Relaxed structures from a DFT study of the step Si2H6(g) → Si2H5* + H* (at two bonded surface atoms (bare Ge and bare Ge)) on otherwise H-covered Ge(110)

They can include metastable forms, forms that only their symmetry keeps from distorting, and reference structures, such as a clean host or a free molecule. Many lattices were held, and may come from another functional. Learned potentials proposed many of the starting structures, and made any amorphous part.

A slab (60 Ge, 28 H and 2 Si atoms), relaxed in r2SCAN+rVV10 with the first 24 atoms held:
90
Lattice="12.0007 0 0 0 11.3144 0 0 0 24" pbc="T T F"
H 0 0.889 4.75
H 4 0.889 4.75
H 8.001 0.889 4.75
H 2 3.354 4.75
H 6 3.354 4.75
H 10.001 3.354 4.75
H 0 6.546 4.75
H 4 6.546 4.75
H 8.001 6.546 4.75
H 2 9.011 4.75
H 6 9.011 4.75
H 10.001 9.011 4.75
Ge 0 0 6.007
Ge 4 0 6.007
Ge 8.001 0 6.007
Ge 2 4.243 6.007
Ge 6 4.243 6.007
Ge 10.001 4.243 6.007
Ge 0 5.657 6.007
Ge 4 5.657 6.007
Ge 8.001 5.657 6.007
Ge 2 9.9 6.007
Ge 6 9.9 6.007
Ge 10.001 9.9 6.007
Ge 0.001 1.419 7.984
Ge 3.999 1.416 7.992
Ge 8.001 1.417 7.991
Ge 2.001 2.833 8.003
Ge 5.999 2.829 7.99
Ge 10.001 2.83 7.992
Ge 0.002 7.069 7.994
Ge 3.999 7.07 7.991
Ge 8 7.072 7.99
Ge 2.001 8.485 7.992
Ge 5.999 8.485 7.992
Ge 10.001 8.483 7.991
Ge 0.001 0 9.969
Ge 4 0.001 9.987
Ge 8.002 0.003 9.987
Ge 2.002 4.239 10.018
Ge 5.997 4.241 9.986
Ge 9.999 4.244 9.988
Ge 0.002 5.658 9.994
Ge 3.999 5.661 9.99
Ge 7.997 5.658 9.986
Ge 2 9.898 9.989
Ge 6.003 9.901 9.987
Ge 10.001 9.897 9.986
Ge 4.008 1.406 11.99
Ge 8 1.414 11.987
Ge 11.994 1.412 11.959
Ge 2.003 2.811 12.024
Ge 6.001 2.831 11.985
Ge 9.998 2.831 11.985
Ge 0.004 7.069 11.992
Ge 4.002 7.085 11.979
Ge 8 7.067 11.985
Ge 1.998 8.496 11.995
Ge 6.006 8.49 11.985
Ge 10 8.479 11.983
Ge 3.985 5.647 13.941
Ge 11.98 11.299 13.922
Ge 2 4.221 14.031
Ge 5.991 4.264 13.956
Ge 10.004 4.255 13.967
Ge 0.011 5.635 13.968
Ge 7.999 5.64 13.963
Ge 1.99 9.93 13.975
Ge 6.002 9.909 13.969
Ge 9.991 9.906 13.956
Ge 4.004 11.299 13.971
Ge 7.998 11.302 13.966
H 11.928 0.937 15.133
H 4.021 0.902 15.22
H 8.006 0.89 15.226
H 10.004 3.346 15.223
H 6.006 3.357 15.203
H 0.007 6.536 15.23
H 3.995 6.537 15.205
H 7.998 6.546 15.221
H 1.973 9.028 15.235
H 6.007 9.001 15.224
H 10.009 9.011 15.22
Si 2.315 3.445 16.278
H 3.786 3.272 16.442
H 1.72 0.335 16.857
H 1.945 4.666 17.053
Si 1.31 1.655 17.395
H 11.832 1.754 17.412
H 1.804 1.759 18.795

A slab (60 Ge, 28 H and 2 Si atoms), relaxed in rev-vdW-DF2 with the first 24 atoms held:
90
Lattice="12.0007 0 0 0 11.3144 0 0 0 24" pbc="T T F"
H 0 0.889 4.75
H 4 0.889 4.75
H 8.001 0.889 4.75
H 2 3.354 4.75
H 6 3.354 4.75
H 10.001 3.354 4.75
H 0 6.546 4.75
H 4 6.546 4.75
H 8.001 6.546 4.75
H 2 9.011 4.75
H 6 9.011 4.75
H 10.001 9.011 4.75
Ge 0 0 6.007
Ge 4 0 6.007
Ge 8.001 0 6.007
Ge 2 4.243 6.007
Ge 6 4.243 6.007
Ge 10.001 4.243 6.007
Ge 0 5.657 6.007
Ge 4 5.657 6.007
Ge 8.001 5.657 6.007
Ge 2 9.9 6.007
Ge 6 9.9 6.007
Ge 10.001 9.9 6.007
Ge 0.003 1.411 8.026
Ge 3.999 1.406 8.036
Ge 8.002 1.406 8.035
Ge 6 2.84 8.036
Ge 10.001 2.843 8.037
Ge 0.003 7.058 8.039
Ge 3.998 7.059 8.035
Ge 8 7.062 8.034
Ge 2.001 8.498 8.037
Ge 5.999 8.497 8.037
Ge 10.001 8.496 8.037
Ge 2.003 2.849 8.052
Ge 0.002 0.015 10.058
Ge 4 0.016 10.082
Ge 8.002 0.018 10.083
Ge 2.003 4.228 10.12
Ge 5.998 4.233 10.081
Ge 10 4.236 10.083
Ge 0.004 5.669 10.089
Ge 3.999 5.674 10.083
Ge 7.998 5.67 10.078
Ge 2.001 9.892 10.082
Ge 6.003 9.895 10.081
Ge 10.002 9.892 10.08
Ge 4.015 1.395 12.138
Ge 8.001 1.407 12.133
Ge 11.994 1.398 12.1
Ge 10.001 2.85 12.132
Ge 6.004 2.855 12.135
Ge 0.006 7.06 12.135
Ge 4.004 7.075 12.121
Ge 8.002 7.056 12.125
Ge 1.999 8.513 12.137
Ge 6.009 8.507 12.128
Ge 10.001 8.495 12.125
Ge 2.005 2.822 12.181
Ge 11.977 -0.001 14.111
Ge 3.981 5.661 14.132
Ge 7.999 0.005 14.171
Ge 2.007 4.209 14.238
Ge 10.008 4.248 14.172
Ge 5.987 4.266 14.154
Ge 0.024 5.652 14.17
Ge 7.997 5.658 14.162
Ge 1.986 9.921 14.176
Ge 6.007 9.891 14.174
Ge 9.995 9.895 14.158
Ge 4.008 11.309 14.173
H 11.924 1.007 15.296
H 4.029 0.962 15.413
H 8.008 0.959 15.42
H 5.999 3.31 15.384
H 10.006 3.286 15.417
H 0.021 6.605 15.422
H 3.994 6.601 15.378
H 7.995 6.621 15.405
H 6.012 8.928 15.417
H 10.02 8.947 15.412
H 1.961 8.969 15.426
Si 2.317 3.409 16.498
H 3.798 3.225 16.666
H 1.688 0.283 17.051
H 1.949 4.642 17.278
Si 1.281 1.611 17.602
H 11.793 1.726 17.599
H 1.762 1.694 19.019

A slab (60 Ge, 28 H and 2 Si atoms), relaxed in PBEsol with the first 24 atoms held:
90
Lattice="12.0007 0 0 0 11.3144 0 0 0 24" pbc="T T F"
H 0 0.889 4.75
H 4 0.889 4.75
H 8.001 0.889 4.75
H 2 3.354 4.75
H 6 3.354 4.75
H 10.001 3.354 4.75
H 0 6.546 4.75
H 4 6.546 4.75
H 8.001 6.546 4.75
H 2 9.011 4.75
H 6 9.011 4.75
H 10.001 9.011 4.75
Ge 0 0 6.007
Ge 4 0 6.007
Ge 8.001 0 6.007
Ge 2 4.243 6.007
Ge 6 4.243 6.007
Ge 10.001 4.243 6.007
Ge 0 5.657 6.007
Ge 4 5.657 6.007
Ge 8.001 5.657 6.007
Ge 2 9.9 6.007
Ge 6 9.9 6.007
Ge 10.001 9.9 6.007
Ge 0.001 1.416 7.998
Ge 3.999 1.412 8.003
Ge 8.001 1.412 8.002
Ge 2.001 2.838 8.017
Ge 6 2.832 8.003
Ge 10 2.835 8.004
Ge 0.002 7.066 8.004
Ge 3.999 7.067 8.002
Ge 8 7.069 8.002
Ge 2 8.49 8.004
Ge 6 8.489 8.004
Ge 10.002 8.489 8.004
Ge 0 0.006 10.001
Ge 3.999 0.004 10.013
Ge 8.003 0.007 10.015
Ge 2.001 4.234 10.049
Ge 5.997 4.238 10.015
Ge 9.998 4.24 10.017
Ge 0.001 5.661 10.021
Ge 3.997 5.665 10.016
Ge 7.997 5.663 10.013
Ge 1.998 9.895 10.017
Ge 6.003 9.898 10.014
Ge 10.002 9.893 10.016
Ge 4.01 1.402 12.033
Ge 7.998 1.412 12.03
Ge 11.993 1.407 12.01
Ge 6 2.839 12.032
Ge 9.998 2.836 12.03
Ge 0.003 7.065 12.035
Ge 4.001 7.081 12.02
Ge 7.998 7.066 12.026
Ge 1.996 8.5 12.037
Ge 6.004 8.498 12.029
Ge 10 8.485 12.03
Ge 2.003 2.813 12.071
Ge 5.985 4.268 14.012
Ge 10.001 4.258 14.024
Ge 0.014 5.637 14.027
Ge 3.982 5.65 13.993
Ge 7.992 5.645 14.019
Ge 1.986 9.929 14.032
Ge 6.001 9.908 14.031
Ge 9.992 9.909 14.018
Ge 4.001 11.303 14.03
Ge 7.996 11.308 14.025
Ge 11.981 11.305 13.989
Ge 2.003 4.22 14.086
H 11.948 0.95 15.21
H 4.004 0.931 15.281
H 8.004 0.918 15.286
H 5.988 3.349 15.262
H 9.999 3.329 15.284
H 0.014 6.557 15.293
H 3.993 6.556 15.255
H 7.991 6.572 15.278
H 1.971 9.009 15.296
H 6.006 8.98 15.288
H 10.008 8.994 15.285
Si 2.341 3.411 16.319
H 3.826 3.204 16.455
H 1.719 0.291 16.876
H 2.01 4.64 17.126
Si 1.308 1.624 17.423
H 11.815 1.736 17.421
H 1.786 1.715 18.845
